Relaxed surfaces of Hg3P2I2 (R-3m)

Miller indices refer to the conventional cell with roughly a = 7.6 Å, c = 13.0 Å. A slab's termination, or an adsorbate's site, needn't be the most stable one. Unless it was free, the lattice is the bulk crystal's, which may come from another functional.

A (01-12) slab (9 Hg, 6 I and 6 P atoms), relaxed in r2SCAN+rVV10 with the first 9 atoms held:
21
Lattice="6.1414 0 0 0 7.4203 0 0 0 28.0932" pbc="T T F"
Hg 3.654 1.855 11.744
Hg 3.654 5.565 11.744
I 1.081 3.71 12.755
P 3.605 0 13.286
Hg 5.895 0 14.047
P 2.043 0 14.807
I 4.568 3.71 15.339
Hg 1.995 1.855 16.349
Hg 1.995 5.565 16.349
I 3.08 6.773 7.649
Hg 4.679 1.376 8.247
P 5.179 3.729 8.551
Hg 1.232 3.673 9.63
P 3.694 3.71 10.175
I 0.26 7.369 10.689
I 5.388 7.369 17.404
P 1.955 3.71 17.918
Hg 4.416 3.673 18.463
P 0.469 3.729 19.542
Hg 0.97 1.376 19.847
I 2.568 6.773 20.444

A (01-12) slab (9 Hg, 6 I and 6 P atoms), relaxed in r2SCAN+rVV10 with the first 7 atoms held:
21
Lattice="6.1414 0 0 0 7.4203 0 0 0 27.5614" pbc="T T F"
P 1.946 3.71 11.744
Hg 4.236 3.71 12.505
P 0.385 3.71 13.265
I 2.909 0 13.797
Hg 0.336 1.855 14.807
Hg 0.336 5.565 14.807
I 3.905 3.71 15.817
P 3.229 0 7.059
Hg 5.416 0 8.131
P 1.777 0 8.595
I 4.965 3.71 9.216
Hg 1.756 1.791 10.264
Hg 1.756 5.63 10.264
I 5.488 0 11.327
P 0.33 0 16.374
Hg 2.732 0 16.973
P 4.966 0 17.957
Hg 4.434 2.292 19.12
I 1.194 3.71 19.073
Hg 4.434 5.128 19.12
I 2.94 0 20.712

A (02-27) slab (21 Hg, 14 I and 14 P atoms), relaxed in r2SCAN+rVV10 with the first 21 atoms held:
49
Lattice="7.4203 0 0 3.7102 17.3864 0 0 0 27.2913" pbc="T T F"
P 7.42 0.208 11.893
I 3.71 2.784 12.048
Hg 1.855 6.492 12.019
Hg 5.565 6.492 12.019
I 7.42 10.201 11.99
Hg 3.71 15.185 12.019
P 3.71 12.776 12.146
P 7.42 6.131 13.519
Hg 7.42 3.721 13.646
Hg 5.565 12.414 13.646
Hg 9.275 12.414 13.646
I 7.42 16.123 13.617
I 3.71 8.706 13.675
P 7.42 1.312 13.772
P 7.42 12.053 15.145
I 3.71 4.659 15.243
Hg 1.855 0.95 15.272
Hg 5.565 0.95 15.272
Hg 7.42 9.643 15.272
I 3.71 14.628 15.301
P 7.42 7.234 15.399
I 6.696 8.339 8.291
Hg 8.765 6.709 8.394
P 3.677 6.079 8.52
I 3.453 15.877 8.8
P 3.671 1.247 8.927
Hg 3.573 3.696 8.992
I 6.8 14.212 9.753
Hg 8.945 12.682 9.863
P 3.786 11.862 10.147
I 7.363 4.128 10.168
Hg 1.855 0.676 10.395
Hg 5.543 0.666 10.364
P 3.701 6.977 10.525
Hg 3.617 9.482 10.632
Hg 7.333 15.347 16.658
P 3.702 0.465 16.766
Hg 1.853 6.764 16.898
Hg 5.542 6.771 16.924
I 7.348 3.315 17.126
P 7.496 12.968 17.144
Hg 5.229 12.164 17.426
I 3.093 10.623 17.542
Hg 3.576 3.744 18.302
P 3.672 6.192 18.364
I 7.141 8.963 18.484
P 3.674 1.361 18.773
Hg 1.342 0.733 18.895
I 10.402 16.49 18.997
